Computed properties of Hf2Zr2SO5 (P1)

This crystal was derived from HfZrS3 (C2/m; itself a constructed crystal) by replacing 83.3% of the S by O in an ordered pattern.

The geometry is from r2SCAN (VASP, 520 eV cutoff). Values from PBEsol (VASP) and the machine-learned potential MACE-MPA-0 follow a separate relaxation.

Computing times, on virtual CPUs of a shared Intel Xeon server
Method | k-points | One run
r2SCAN (VASP) | 6×6×6 | not given
r2SCAN (GPAW) | 6×6×6 | 11 min on 8 CPUs
PBEsol (VASP) | 6×6×6 | not given
MS-PBEl (VASP) | 6×6×6 | not given
MACE-MPA-0 | n/a | under 1 s on 1 CPU
One run is the wall time to compute the 10-atom cell from scratch, at fixed geometry with those k-points, plus any analysis of its bands, orbitals and charges, which differs between methods.

The formation energy's elemental references include the S8 molecule. The density of states is a broadened average over interpolated bands, and can be 20% or more from the value at the Fermi level itself.

Method | Formation energy (eV/atom) | Volume per atom (Å³) | Bulk modulus (GPa) | Density of states within 0.4 eV of E_F (states/eV per atom)
r2SCAN | −2.931 | 14.04 | n/a | 0.37
PBEsol | −2.793 | 13.68 | n/a | 0.38
MACE-MPA-0 | −2.788 | 14.43 | 123 | n/a

It has no band gap in r2SCAN, and the states at the Fermi level are mainly Zr d and Hf d.

At 0 K, MACE-MPA-0 finds no imaginary vibration in a supercell of 80 atoms.

data_Hf2Zr2SO5
_symmetry_space_group_name_H-M 'P1'
_symmetry_Int_Tables_number 1
_cell_length_a 5.487
_cell_length_b 5.492
_cell_length_c 5.551
_cell_angle_alpha 72.44
_cell_angle_beta 61.81
_cell_angle_gamma 79.16
loop_
_atom_site_label
_atom_site_fract_x
_atom_site_fract_y
_atom_site_fract_z
O1 0.036 0.7659 0.6939
O2 0.9824 0.1931 0.3106
O3 0.3185 0.7827 0.0882
S1 0.6043 0.3301 0.9318
O4 0.324 0.2063 0.5935
O5 0.7027 0.7683 0.3961
Zr1 0.9881 0.0053 0.9845
Zr2 0.015 0.4875 0.4856
Hf1 0.3674 0.9733 0.329
Hf2 0.6616 0.9877 0.6868